Relaxed point defects in Li2Ga2SiTe2S4 (I-42d)

Each is one defect in a periodic cell, named by the atoms that it adds and removes. Nearby atoms may have rearranged, and its site needn't be the most stable one. Unless it was free, the lattice is the bulk crystal's, which may come from another functional.

Li in place of one Ga atom (Ga15Li17S32Si8Te16, charge -2), relaxed in r2SCAN:
88
Lattice="0 -12.0077 0 12.0077 0 0 -3.0019 3.0019 14.7176" pbc="T T T"
Si 6.029 -11.975 0.045
Si 11.986 -6.038 0.003
Si 11.983 -0.019 0.008
S 4.536 -7.191 0.898
S 1.499 -4.834 0.921
S 7.516 -4.813 0.925
S 1.483 -10.831 0.958
S 7.523 -10.793 1.021
S 10.514 -7.241 0.983
S 4.486 -1.152 0.954
S 10.483 -1.183 0.985
Li 6.047 -2.949 1.61
Li 5.934 -9.052 1.707
Li 0.075 -2.938 1.655
Li -0.035 -9.068 1.767
Ga 3.038 -5.999 2.206
Ga 8.995 -6.02 2.23
Ga 2.972 -0.007 2.311
Ga 9.02 0.018 2.339
Te 1.526 -7.55 3.579
Te 7.469 -7.544 3.625
Te 4.541 -4.443 3.593
Te 10.508 -4.438 3.566
Te 4.562 -10.519 3.706
Te 1.407 -1.462 3.746
Te 7.419 -1.499 3.688
Te 10.599 -10.562 3.787
Ga 3.049 -8.967 5.112
Ga 9.064 -8.96 5.107
Ga 2.944 -3.044 5.094
Ga 8.958 -3.034 5.09
Li -0.001 -5.996 5.263
Li 5.995 -5.994 5.425
Li 6.009 -0.012 5.69
Li -0.001 -0.003 6.212
S 10.567 -7.658 6.278
S 1.442 -4.339 6.278
S 7.526 -10.151 6.4
S 1.542 -10.083 6.423
S 4.563 -7.754 6.387
S 7.448 -4.252 6.378
S 4.476 -1.864 6.406
S 10.458 -1.923 6.416
Si -0.035 -8.907 7.331
Si 0.027 -3.095 7.328
Si 6.03 -8.97 7.366
Si 5.98 -3.045 7.365
S 1.179 -1.591 8.166
S -1.188 1.6 8.169
S 1.203 -7.465 8.327
S -1.205 -4.541 8.329
S 7.186 -1.524 8.274
S 4.819 1.524 8.276
S 7.226 -7.515 8.364
S 4.79 -4.504 8.367
Li 9.044 -9.073 9.144
Li 2.963 -2.935 9.114
Li 2.854 -9.134 9.184
Li 9.154 -2.869 9.183
Li 0.009 0.021 9.496
Ga -0.006 -6.01 9.641
Ga 6.007 0.005 9.598
Ga 6.007 -6.013 9.667
Te 4.472 -7.575 11.023
Te 7.552 -4.454 11.011
Te 4.459 -1.468 11.026
Te 7.538 1.485 11.047
Te -1.475 -7.574 11.09
Te 1.486 -4.451 11.066
Te -1.406 -1.569 11.102
Te 1.409 1.606 11.129
Ga 3.008 -5.996 12.447
Ga 9.056 -0.128 12.432
Ga 2.945 0.132 12.43
Ga 9.011 -6.021 12.46
Li 6.002 -9.051 12.92
Li 6.009 -2.96 12.853
Li -0.052 -2.973 13.003
Li 0.056 -9.041 13.079
S 4.236 -4.476 13.721
S 7.79 -7.52 13.772
S -1.818 -4.561 13.829
S 1.83 -1.48 13.753
S 7.775 -1.521 13.832
S -1.853 1.467 13.807
S 1.846 -7.426 13.872
S 4.217 1.496 13.881
Si 3.024 -2.982 14.663

Li in place of one Ga atom (Ga15Li17S32Si8Te16, charge -1, atomic moments summing to 0.6 μB), relaxed in r2SCAN:
88
Lattice="0 -12.0077 0 12.0077 0 0 -3.0019 3.0019 14.7176" pbc="T T T"
Si 5.998 -11.98 0.019
Si 6.057 -6.021 0
Si 11.953 -11.99 0.063
S 4.538 -7.22 0.916
S 10.533 -7.223 0.945
S 1.512 -4.827 0.913
S 7.543 -4.815 0.936
S 1.481 -10.806 0.982
S 7.506 -10.81 0.982
S 4.474 -1.155 0.95
S 10.459 -1.176 1.005
Li 6.021 -2.977 1.638
Li 5.96 -9.058 1.733
Li 0.098 -2.913 1.679
Li -0.064 -9.062 1.792
Ga 3.037 -6.008 2.215
Ga 9.031 -6.015 2.232
Ga 2.977 0.007 2.329
Ga 8.982 0.018 2.343
Te 1.52 -7.563 3.575
Te 7.483 -7.534 3.618
Te 4.546 -4.458 3.599
Te 10.527 -4.414 3.56
Te 4.576 -10.519 3.717
Te 7.405 -1.506 3.697
Te 10.567 -10.557 3.782
Te 1.418 -1.461 3.754
Ga 3.047 -8.971 5.112
Ga 9.05 -8.951 5.118
Ga 2.954 -3.057 5.096
Ga 8.961 -3.032 5.09
Li 0 -5.995 5.228
Li 6.003 -6 5.429
Li 6.006 -0.016 5.692
Li -0.009 0 6.096
S 10.561 -7.627 6.266
S 1.448 -4.37 6.266
S 7.51 -10.15 6.408
S 1.528 -10.083 6.429
S 4.546 -7.75 6.393
S 7.468 -4.258 6.387
S 4.486 -1.873 6.412
S 10.469 -1.924 6.426
Si -0.055 -8.89 7.306
Si 0.048 -3.112 7.305
Si 6.015 -8.964 7.364
Si 5.993 -3.054 7.363
S 1.233 -1.613 8.114
S -1.244 1.621 8.114
S 7.187 -1.527 8.294
S 4.813 1.524 8.295
S 1.186 -7.493 8.362
S 7.221 -7.509 8.352
S -1.188 -4.516 8.362
S 4.793 -4.517 8.353
Li 9.035 -9.035 9.125
Li 2.979 -2.971 9.084
Li 2.784 -9.207 9.165
Li 9.225 -2.794 9.153
Li 0.019 0.024 9.176
Ga 6.004 -6.018 9.646
Ga 6.005 0.004 9.603
Ga -0.004 -6.009 9.66
Te 4.466 -7.588 11.022
Te 7.556 -4.451 11.003
Te 4.435 -1.476 11.015
Te 7.558 1.494 11.032
Te -1.479 -7.579 11.097
Te 1.502 -4.443 11.065
Te -1.146 -1.329 11.221
Te 1.139 1.37 11.248
Ga 3.018 -5.992 12.445
Ga 9.002 -6.024 12.459
Ga 2.922 0.043 12.478
Ga 9.071 -0.032 12.483
Li 5.996 -2.98 12.85
Li 6.016 -9.032 12.929
Li 0.044 -3.03 13.097
Li -0.036 -8.98 13.199
S 4.25 -4.501 13.744
S 7.82 -1.542 13.729
S 7.778 -7.494 13.797
S 1.824 -7.447 13.817
S -1.795 -4.536 13.77
S 1.847 -1.51 13.834
S 4.172 1.518 13.779
S -1.871 1.497 13.886
Si -2.992 -3.03 14.694

Li in place of one Si atom (Ga16Li17S32Si7Te16, charge -3), relaxed in r2SCAN:
88
Lattice="0 -12.0077 0 12.0077 0 0 -3.0019 3.0019 14.7176" pbc="T T T"
Si 0.007 -6.008 0.01
S 1.808 -10.67 0.832
S 10.203 -1.334 0.831
S 7.453 -10.835 1.013
S 4.539 -7.236 0.962
S 10.532 -7.176 1.01
S 1.489 -4.844 1.017
S 7.48 -4.79 0.953
S 4.555 -1.168 1.019
Li -0.164 -9.36 1.241
Li 0.16 -2.655 1.234
Li 6.037 -2.958 1.832
Li 5.98 -9.052 1.866
Ga 8.976 -0.174 2.208
Ga 3.034 0.187 2.215
Ga 2.981 -6.075 2.268
Ga 9.042 -5.942 2.258
Te 10.517 -10.577 3.61
Te 1.451 -7.627 3.625
Te 10.568 -4.384 3.614
Te 1.473 -1.434 3.585
Te 7.515 -7.469 3.692
Te 4.515 -4.527 3.677
Te 4.637 -10.55 3.838
Te 7.371 -1.459 3.82
Ga 2.944 -2.971 5.013
Ga 3.029 -9.01 5.112
Ga 9.059 -9.037 5.057
Ga 8.975 -3.004 5.082
Li -0.009 -6.01 5.426
Li -0.004 -0.014 5.518
Li 6.009 -5.997 5.6
Li 6.024 -0.012 5.825
S 1.475 -4.216 6.326
S 1.516 -10.222 6.422
S 7.541 -10.162 6.443
S 4.512 -7.784 6.449
S 10.559 -7.82 6.366
S 4.436 -1.831 6.406
S 10.488 -1.832 6.434
S 7.497 -4.195 6.463
Si 0.006 -3.037 7.333
Si 0.016 -9.026 7.359
Si 6.035 -8.966 7.381
Si 5.948 -3.003 7.354
S 7.226 -7.476 8.326
S -1.163 -4.552 8.282
S 4.772 -4.517 8.292
S 1.213 -1.528 8.251
S 7.129 -1.456 8.255
S -1.201 1.494 8.29
S 4.846 1.54 8.344
S 1.197 -7.549 8.354
Li 8.994 -2.998 8.859
Li 3.009 -2.987 9.12
Li 3.013 -9.013 9.242
Li 9.005 -9.022 9.215
Ga 6.006 -5.979 9.649
Ga 0 -0.037 9.601
Ga -0.027 -6.06 9.673
Ga 6.042 0.049 9.694
Te 7.558 -4.355 10.885
Te -1.557 -1.635 10.87
Te 1.542 -4.499 11.022
Te 4.473 -1.504 11.038
Te 4.602 -7.58 11.087
Te -1.567 -7.525 11.12
Te 1.413 1.546 11.062
Te 7.578 1.517 11.127
Ga 3.064 -6.038 12.454
Ga 8.835 -5.964 12.505
Ga 2.937 0.026 12.467
Ga 9.19 -0.044 12.508
Li -0.041 -2.98 12.847
Li 6.056 -3.031 12.871
Li 6.344 -9.158 13.484
Li -0.333 -8.852 13.477
S 1.835 -7.522 13.711
S -1.822 -4.449 13.703
S 7.842 -1.555 13.711
S 4.166 1.511 13.722
S 4.227 -4.48 13.752
S 1.778 -1.537 13.76
S 7.666 -7.192 13.871
S -1.654 1.188 13.874
Li -2.997 -9.008 14.7
Si 3.003 -3.012 14.716
Si 2.999 3.002 14.716

Li in place of one Si atom (Ga16Li17S32Si7Te16, charge -2, atomic moments summing to 0.6 μB), relaxed in r2SCAN:
88
Lattice="0 -12.0077 0 12.0077 0 0 -3.0019 3.0019 14.7176" pbc="T T T"
Si 0.009 -6.006 0.011
Li 0.013 -0.005 0.043
S 1.812 -10.649 0.814
S 10.199 -1.34 0.814
S 7.48 -4.791 0.945
S 7.468 -10.834 0.994
S 4.539 -7.236 0.955
S 10.524 -7.172 0.996
S 1.494 -4.849 1.013
S 4.536 -1.168 1
Li -0.157 -9.307 1.297
Li 0.161 -2.707 1.272
Li 6.015 -2.97 1.808
Li 6.002 -9.039 1.851
Ga 8.975 -0.152 2.215
Ga 3.027 0.165 2.217
Ga 2.99 -6.081 2.266
Ga 9.032 -5.942 2.253
Te 10.531 -10.58 3.609
Te 1.454 -7.637 3.609
Te 10.564 -4.374 3.591
Te 1.463 -1.433 3.585
Te 7.511 -7.465 3.688
Te 4.513 -4.526 3.669
Te 4.63 -10.538 3.802
Te 7.374 -1.475 3.787
Ga 2.947 -2.974 5.012
Ga 3.032 -9.009 5.11
Ga 9.054 -9.032 5.05
Ga 8.974 -3.006 5.081
Li -0.007 -6.012 5.407
Li -0.002 -0.013 5.546
Li 6.007 -5.995 5.597
Li 6.023 -0.011 5.812
S 1.469 -4.215 6.318
S 1.523 -10.217 6.422
S 7.539 -10.161 6.432
S 4.513 -7.785 6.443
S 10.562 -7.823 6.354
S 4.44 -1.83 6.401
S 10.479 -1.836 6.437
S 7.499 -4.194 6.462
Si 0.002 -3.039 7.332
Si 0.018 -9.025 7.355
Si 6.036 -8.964 7.377
Si 5.95 -3.003 7.355
S 7.231 -7.472 8.319
S -1.166 -4.549 8.295
S 4.778 -4.515 8.303
S 1.206 -1.529 8.255
S 7.134 -1.461 8.262
S -1.199 1.49 8.281
S 4.853 1.541 8.346
S 1.189 -7.55 8.366
Li 8.992 -3.003 8.857
Li 3.009 -2.985 9.119
Li 3.012 -9.016 9.236
Li 9.009 -9.021 9.188
Ga 6.011 -5.984 9.645
Ga 0.001 -0.032 9.598
Ga -0.027 -6.055 9.678
Ga 6.04 0.045 9.693
Te 7.552 -4.375 10.924
Te -1.552 -1.622 10.894
Te 1.54 -4.497 11.021
Te 4.475 -1.507 11.038
Te 4.605 -7.579 11.095
Te -1.561 -7.539 11.128
Te 1.411 1.547 11.066
Te 7.579 1.529 11.128
Ga 3.065 -6.028 12.451
Ga 8.859 -5.98 12.519
Ga 2.931 0.015 12.46
Ga 9.172 -0.031 12.516
Li -0.031 -3 12.858
Li 6.044 -3.009 12.894
Li 6.292 -9.164 13.456
Li -0.289 -8.847 13.456
S 1.842 -7.514 13.715
S -1.82 -4.463 13.718
S 4.229 -4.481 13.75
S 7.841 -1.539 13.727
S 4.154 1.502 13.726
S 1.775 -1.539 13.757
S 7.653 -7.195 13.911
S -1.641 1.192 13.901
Si 2.997 -9.006 14.712
Si 3.003 -3.012 14.711

Ga in place of one S atom (Ga17Li16S31Si8Te16, charge +1), relaxed in r2SCAN:
88
Lattice="0 -12.0077 0 12.0077 0 0 -3.0019 3.0019 14.7176" pbc="T T T"
Si 5.972 -11.94 0.016
Si 11.756 -11.766 0.138
Li 9.035 -8.941 0.1
S 10.28 -1.164 0.821
S 4.644 -7.278 0.884
S 7.577 -4.802 0.946
S 10.605 -7.217 1.041
S 1.573 -4.893 0.951
S 4.478 -1.065 1.02
S 7.458 -10.751 1.064
Li 0.093 -2.854 1.507
Li 5.932 -3.019 1.716
Ga 1.084 -10.545 1.904
Li 5.924 -9.06 2.037
Ga 3.051 -6.179 2.182
Ga 9.118 -5.936 2.262
Ga 8.936 -0.08 2.318
Ga 3.118 0.167 2.5
Te 1.504 -7.949 3.357
Te 7.632 -7.53 3.649
Te 10.65 -4.386 3.611
Te 10.691 -10.731 3.715
Te 4.529 -4.673 3.674
Te 1.548 -1.578 3.682
Te 7.396 -1.533 3.757
Te 4.81 -10.644 4.001
Ga 3.139 -9.054 5.109
Ga 9.193 -9.012 5.062
Ga 3.021 -3.127 5.095
Ga 9.03 -3.018 5.096
Li 6.116 -6.058 5.581
Li -0.092 -5.9 5.617
Li 0.222 -0.156 5.817
Li 6.196 -0.087 6.037
S 7.689 -10.141 6.447
S 4.57 -7.775 6.426
S 10.646 -7.817 6.369
S 7.551 -4.243 6.411
S 4.513 -1.901 6.383
S 1.631 -10.201 6.464
S 1.525 -4.262 6.464
S 10.509 -1.842 6.454
Si 6.115 -8.966 7.334
Si 6.023 -3.063 7.338
Si 0.109 -9.008 7.369
Si 0.012 -3.042 7.374
S 7.213 -1.505 8.232
S 4.943 1.492 8.239
S 1.258 -7.5 8.338
S 7.272 -7.457 8.297
S -1.181 -4.538 8.32
S 4.829 -4.536 8.306
S 1.202 -1.508 8.285
S -1.111 1.497 8.276
Li 3.071 -9.053 8.976
Li 9.052 -9.028 8.992
Li 3.031 -3.008 9.038
Li 9.09 -2.914 9.067
Ga 0.031 -6.02 9.644
Ga 6.045 -5.997 9.621
Ga 0.05 0.01 9.636
Ga 6.086 -0.002 9.615
Te -1.506 -7.564 11.02
Te 4.52 -7.567 10.985
Te 1.53 -4.428 11.013
Te 7.545 -4.377 10.962
Te 4.51 -1.491 10.997
Te 1.571 1.575 11.011
Te 7.598 1.551 11.01
Te -1.441 -1.463 11.136
Ga 3.022 -6.007 12.379
Ga 9.007 -5.951 12.359
Ga 3.025 0.033 12.472
Ga 9.093 0.126 12.572
Li 6.004 -9.127 12.832
Li 6.068 -2.843 12.847
Li 0.04 -9.042 12.904
Li 0.047 -3.009 12.993
S 7.642 -7.413 13.57
S 4.304 -4.464 13.63
S 1.807 -7.451 13.743
S -1.773 -4.547 13.727
S 1.88 -1.515 13.792
S 7.894 -1.472 13.83
S 4.174 1.552 13.824
S -1.888 1.771 13.972
Si -2.941 -3.048 14.706
Si 3.112 -3.011 14.704

Ga in place of one S atom (Ga17Li16S31Si8Te16, charge +3), loosely relaxed in r2SCAN:
88
Lattice="0 -12.0077 0 12.0077 0 0 -3.0019 3.0019 14.7176" pbc="T T T"
Li 9.059 -8.928 0.07
Si 11.776 -11.878 0.185
S 4.634 -7.265 0.843
S 4.649 -1.235 0.846
S 7.63 -4.819 0.911
S 10.317 -1.236 0.903
S 7.53 -10.794 1.046
S 1.549 -4.934 0.989
S 10.619 -7.245 1.053
Li 0.081 -2.942 1.484
Li 5.944 -3.213 1.701
Li 5.95 -9.063 1.783
Ga 3.009 -6.258 2.135
Ga 0.464 -10.483 2.214
Ga 9.149 -5.938 2.269
Ga 8.874 -0.18 2.327
Ga 3.766 -0.302 2.659
Te 1.475 -8.141 3.333
Te 1.572 -1.283 3.497
Te 7.581 -7.503 3.602
Te 4.383 -4.682 3.676
Te 10.674 -4.405 3.655
Te 7.339 -1.649 3.727
Te 10.474 -10.854 3.931
Te 4.961 -10.539 3.918
Ga 3.124 -9.154 5.135
Ga 9.069 -8.928 5.115
Ga 9.005 -3.069 5.11
Ga 2.973 -3.016 5.085
Li 6.076 -6.047 5.583
Li -0.361 -5.716 5.952
Li 6.306 -0.122 6.013
S 4.489 -1.828 6.342
Li 0.019 -0.021 6.281
S 4.539 -7.803 6.364
S 10.647 -7.836 6.353
S 7.501 -4.247 6.421
S 1.446 -4.131 6.361
S 1.648 -10.236 6.518
S 7.66 -10.114 6.511
S 10.423 -1.835 6.491
Si 5.978 -3.037 7.323
Si 0.123 -8.993 7.378
Si 6.062 -8.945 7.37
Si -0.034 -2.981 7.398
S 7.182 -1.48 8.197
S 1.272 -7.465 8.305
S 7.223 -7.403 8.267
S -1.181 -4.548 8.295
S 4.767 -4.495 8.28
S 1.173 -1.469 8.304
S -1.098 1.496 8.268
S 4.903 1.524 8.287
Li 9.032 -8.993 8.882
Li 3.04 -9.038 9.048
Li 3.01 -2.968 9.093
Li 9.041 -2.927 9.054
Ga 0.039 -6.019 9.644
Ga 6.013 -5.935 9.598
Ga 6.084 0.019 9.617
Ga 0.033 0.031 9.697
Te -1.52 -7.576 10.977
Te 4.53 -7.534 10.966
Te 1.513 -4.427 11.03
Te 7.519 -4.377 11.001
Te 4.537 -1.51 10.98
Te 1.568 1.591 11.046
Te 7.657 1.559 10.975
Te -1.447 -1.477 11.151
Ga 9.039 -5.947 12.343
Ga 3.025 -6.001 12.373
Ga 3.076 0.026 12.431
Ga 9.086 0.111 12.573
Li 6.095 -9.03 12.702
Li 0.036 -8.973 12.87
Li 6.052 -2.809 12.898
Li 0.071 -2.985 13.005
S 4.303 -4.479 13.637
S 7.752 -7.425 13.692
S -1.757 -4.534 13.708
S 4.326 1.568 13.677
S 1.868 -7.478 13.776
S 1.917 -1.48 13.794
S 7.895 -1.451 13.877
S -1.834 1.758 14.03
Si 3.128 -8.974 14.626
Si -2.947 -3.068 14.696
Si 3.13 -3 14.683

Ga in place of one S atom (Ga17Li16S31Si8Te16, charge -1), loosely relaxed in r2SCAN:
88
Lattice="0 -12.0077 0 12.0077 0 0 -3.0019 3.0019 14.7176" pbc="T T T"
Si 5.977 -0.094 0.02
Si -0.054 -11.789 0.266
Ga 1.996 -10.144 0.787
S 10.428 -7.051 0.789
S 10.289 -1.172 0.769
S 7.442 -10.844 0.948
S 4.538 -7.273 0.938
S 7.445 -4.795 0.916
S 1.497 -4.801 1.038
S 4.599 -1.265 1.079
Li 11.322 -9.214 1.261
Li 0.096 -2.757 1.559
Li 5.955 -3.084 1.94
Li 5.962 -9.11 1.963
Ga 2.978 -6.135 2.225
Ga 8.989 -5.922 2.234
Ga 8.911 -0.095 2.245
Ga 3.159 0.225 2.277
Te 1.525 -7.971 3.338
Te 10.513 -10.569 3.613
Te 10.576 -4.406 3.572
Te 1.556 -1.426 3.639
Te 7.511 -7.474 3.676
Te 4.458 -4.674 3.752
Te 7.407 -1.525 3.783
Te 4.844 -10.689 4
Ga 3.147 -9.127 5.077
Ga 9.065 -9.001 5.067
Ga 2.918 -3.047 5.063
Ga 9.011 -3.029 5.106
Li 0.098 -6.131 5.201
Li 0.072 -0.056 5.546
Li 6.033 -6.046 5.675
Li 6.152 -0.072 6.044
S 10.627 -7.795 6.294
S 1.56 -10.228 6.401
S 1.422 -4.29 6.358
S 4.463 -1.9 6.414
S 10.5 -1.832 6.416
S 7.64 -10.116 6.544
S 4.497 -7.807 6.469
S 7.514 -4.224 6.453
Si 0.063 -9.011 7.308
Si -0.03 -3.071 7.341
Si 6.042 -8.963 7.4
Si 5.973 -3.049 7.37
S -1.166 1.508 8.23
S 1.215 -7.529 8.32
S 4.786 -4.536 8.338
S 1.194 -1.571 8.267
S 7.163 -1.487 8.27
S 4.876 1.494 8.318
S 7.193 -7.439 8.353
S -1.235 -4.502 8.36
Li 8.962 -9.057 8.996
Li 3.072 -8.975 9.086
Li 3.048 -2.972 9.13
Li 8.985 -2.96 9.109
Ga 0.017 -0.012 9.539
Ga -0.023 -6.039 9.604
Ga 5.979 -5.985 9.706
Ga 6.046 0.012 9.694
Te -1.572 -7.533 11.013
Te 1.522 -4.514 11
Te 7.486 -4.383 11.049
Te -1.533 -1.432 11.021
Te 1.545 1.499 10.953
Te 7.541 1.627 11.049
Te 4.532 -7.595 11.1
Te 4.546 -1.567 11.081
Ga 2.973 -0.047 12.45
Ga 2.965 -6.077 12.475
Ga 8.969 -5.95 12.467
Ga 9.111 0.209 12.53
Li -0.021 -9.068 12.781
Li 0.006 -2.976 12.76
Li 6.076 -2.99 13.143
Li 6.083 -9.09 13.173
S 4.183 -4.531 13.73
S -1.832 -4.334 13.654
S 1.765 -1.563 13.733
S 4.171 1.468 13.708
S 1.749 -7.609 13.753
S 7.721 -7.367 13.772
S 7.862 -1.312 13.781
S -1.804 1.687 13.953
Si 2.985 -3.048 14.686
Si -2.99 -2.868 14.668

Ga in place of one S atom (Ga17Li16S31Si8Te16, charge -3), loosely relaxed in r2SCAN:
88
Lattice="0 -12.0077 0 12.0077 0 0 -3.0019 3.0019 14.7176" pbc="T T T"
Si 5.922 -6.023 0.071
Si 6.019 -0.077 0.09
S 10.3 -1.319 0.521
S 10.389 -7.037 0.795
Ga 1.545 -10.483 0.949
S 7.506 -10.825 0.954
S 4.444 -7.239 1.01
S 1.463 -4.763 0.965
S 7.411 -4.803 1
S 4.683 -1.292 1.165
Li 0.253 -8.371 1.421
Li 0.057 -2.788 1.548
Li 6.014 -9.042 1.97
Li 6.174 -2.938 2.112
Ga 9.275 0.028 2.062
Ga 3.04 0.092 2.233
Ga 2.994 -5.975 2.307
Ga 8.913 -6.028 2.339
Te 11.274 -10.489 2.844
Te 10.53 -4.44 3.619
Te 7.664 -7.717 3.738
Te 1.566 -1.598 3.663
Te 1.469 -7.428 3.758
Te 4.635 -4.609 3.775
Te 7.695 -1.243 3.782
Te 4.651 -10.592 3.891
Ga 9.321 -9.733 4.997
Ga 3.028 -9.037 5.112
Ga 3.014 -3.09 5.099
Ga 9.06 -2.944 5.118
Li -0.014 0.087 5.21
Li -0.131 -5.989 5.637
Li 6.243 -6.266 5.692
Li 6.11 0.028 5.852
S 1.486 -10.251 6.36
S 10.554 -7.919 6.372
S 1.529 -4.286 6.449
S 7.517 -4.14 6.448
S 4.504 -1.82 6.364
S 10.615 -1.791 6.411
S 4.371 -7.766 6.511
S 7.344 -10.108 6.708
Si 0.029 -9.028 7.337
Si 0.071 -3.034 7.357
Si 5.963 -2.975 7.373
Si 5.802 -8.986 7.528
S -1.171 -4.525 8.275
S 1.278 -1.575 8.348
S 7.118 -1.441 8.309
S -1.154 1.468 8.31
S 1.229 -7.577 8.376
S 7.017 -7.418 8.401
S 4.753 -4.438 8.358
Li 8.861 -9.083 8.548
S 4.573 1.547 8.513
Li 8.929 -3.055 8.958
Li 3.001 -3.025 9.324
Li 2.924 -8.954 9.428
Ga -0.025 -6.07 9.601
Ga 0.007 -0.065 9.571
Ga 5.905 -5.923 9.732
Ga 5.914 0.049 9.665
Te -1.642 -7.541 10.933
Te -1.553 -1.615 10.906
Te 7.562 1.582 10.888
Te 1.444 -4.549 11.102
Te 7.465 -4.363 11.05
Te 1.415 1.455 11.101
Te 4.479 -7.514 11.188
Te 4.521 -1.555 11.156
Ga 9.075 0.059 12.321
Ga 8.92 -6.001 12.443
Ga 2.938 -0.05 12.522
Ga 2.893 -6.083 12.605
Li -0.125 -8.976 12.831
Li -0.074 -2.989 12.877
Li 6.108 -9.232 12.975
Li 6.038 -3.068 13.191
S 7.681 -7.513 13.582
S -1.894 -4.411 13.739
S 7.809 -1.378 13.651
S -1.814 1.498 13.678
S 4.161 1.491 13.704
S 4.105 -4.522 13.833
S 1.72 -1.561 13.785
S 1.71 -7.617 13.88
Si 8.95 -2.857 14.643
Si 8.948 -8.961 14.673

Ga in place of one S atom (Ga17Li16S31Si8Te16, charge +2, atomic moments summing to 0.6 μB), loosely relaxed in r2SCAN:
88
Lattice="0 -12.0077 0 12.0077 0 0 -3.0019 3.0019 14.7176" pbc="T T T"
Si 11.784 -11.86 0.149
Li 9.049 -8.93 0.105
S 10.293 -1.207 0.848
S 4.647 -7.273 0.871
S 7.594 -4.797 0.946
S 10.615 -7.222 1.048
S 1.572 -4.911 0.96
S 4.47 -1.089 0.96
S 7.475 -10.766 1.056
Li 0.071 -2.93 1.493
Li 5.898 -3.075 1.68
Li 5.945 -9.046 1.952
Ga 0.897 -10.541 2.079
Ga 3.042 -6.209 2.167
Ga 9.129 -5.934 2.262
Ga 8.91 -0.117 2.315
Ga 3.202 0.04 2.526
Te 1.484 -8.006 3.359
Te 7.614 -7.519 3.629
Te 4.481 -4.672 3.672
Te 10.656 -4.409 3.652
Te 7.369 -1.57 3.739
Te 1.476 -1.522 3.662
Te 10.631 -10.78 3.77
Te 4.81 -10.605 3.928
Ga 3.138 -9.061 5.123
Ga 9.151 -8.986 5.062
Ga 3.014 -3.084 5.089
Ga 9.012 -3.027 5.099
Li 6.11 -6.05 5.568
Li -0.313 -5.757 5.903
Li 6.226 -0.115 5.998
Li 0.104 -0.074 6.078
S 7.658 -10.139 6.429
S 4.564 -7.769 6.404
S 10.634 -7.846 6.379
S 1.503 -4.212 6.429
S 7.531 -4.242 6.417
S 4.5 -1.877 6.378
S 1.65 -10.204 6.475
S 10.464 -1.848 6.492
Si 6.095 -8.959 7.336
Si 6.004 -3.056 7.341
Si 0.123 -9.012 7.374
Si 0.004 -3.018 7.39
S 7.196 -1.494 8.224
S -1.097 1.464 8.245
S 4.923 1.509 8.248
S 1.269 -7.497 8.33
S 7.262 -7.449 8.279
S -1.169 -4.559 8.302
S 4.813 -4.527 8.312
S 1.199 -1.492 8.294
Li 9.055 -9.032 8.925
Li 3.075 -9.038 9.028
Li 9.078 -2.919 9.029
Li 3.032 -2.991 9.058
Ga 6.047 -5.988 9.617
Ga 6.077 0.014 9.611
Ga 0.043 -6.031 9.652
Ga 0.048 0.014 9.664
Te -1.504 -7.582 11.003
Te 4.545 -7.559 11.009
Te 1.528 -4.422 11.014
Te 7.556 -4.393 10.975
Te 4.516 -1.487 10.997
Te 1.568 1.585 11.026
Te 7.612 1.556 10.998
Te -1.445 -1.482 11.133
Ga 3.032 -5.992 12.378
Ga 9.037 -5.963 12.359
Ga 3.032 0.035 12.466
Ga 9.081 0.104 12.552
Li 6.036 -9.112 12.835
Li 6.072 -2.837 12.839
Li 0.043 -9.018 12.895
Li 0.062 -3 13.008
S 4.311 -4.458 13.636
S 1.82 -7.439 13.748
S 7.714 -7.424 13.656
S -1.757 -4.548 13.724
S 1.891 -1.497 13.804
S 7.893 -1.469 13.844
S 4.194 1.553 13.813
S -1.854 1.73 13.987
Si 2.99 -8.936 14.707
Si -2.938 -3.058 14.698
Si 3.123 -3 14.704
